Relaxed point defects in Li2Te (Pnma)

Each is one defect in a periodic cell, named by the atoms that it adds and removes. Nearby atoms may have rearranged, and its site needn't be the most stable one. Unless it was free, the lattice is the bulk crystal's, which may come from another functional.

Sb in place of one Te atom (Li32SbTe15, charge +3), loosely relaxed in r2SCAN+rVV10:
48
Lattice="-7.1677 0 8.2095 -7.1677 0 -8.2095 -7.1677 -8.6421 0" pbc="T T T"
Li -11.88 -5.281 -7.624
Li -14.042 -7.77 -6.62
Li -10.401 -3.107 -5.549
Li -8.224 -1.146 -4.73
Te -12.507 -5.729 -4.502
Li -13.561 -8.063 -3.603
Li -6.125 -3.352 -3.618
Li -13.476 -3.29 -3.477
Te -8.846 -3.231 -3.128
Te -16.128 -7.673 -3.029
Li -3.905 -1.385 -2.89
Li -10.964 -1.184 -2.717
Li -11.006 -4.533 -2.59
Sb -11.495 -7.161 -2.121
Li -7.676 -1.236 -1.483
Li -14.884 -5.138 -1.378
Li -7.24 -5.024 -1.285
Te -5.388 -3.01 -0.953
Te -12.576 -3.274 -0.874
Li -17.08 -7.458 -0.504
Li -8.679 -7.36 -0.528
Li -9.743 -3.183 -0.444
Li -11.474 -5.452 0.431
Li -11.791 -1.052 0.456
Li -4.622 -0.992 0.612
Te -9.033 -0.943 0.916
Te -1.951 -0.922 0.926
Te -16.32 -5.308 1.048
Te -8.754 -5.229 1.104
Li -7.073 -2.902 1.279
Li -14.069 -3.395 1.476
Li -14.473 -7.482 1.751
Li -17.779 -7.768 2.586
Li -10.433 -7.606 2.717
Li -10.568 -3.418 2.683
Te -12.594 -5.594 3.034
Te -12.634 -1.273 2.989
Te -5.498 -1.229 3.185
Li -8.274 -1.303 3.515
Li -15.39 -5.405 3.62
Li -8.166 -5.525 3.724
Li -13.12 -7.644 4.698
Te -16.145 -7.712 4.985
Te -9.025 -3.342 5.099
Li -10.986 -5.461 5.455
Li -7.416 -1.269 6.864
Te -12.698 -7.455 7.348
Li -9.857 -3.141 7.709
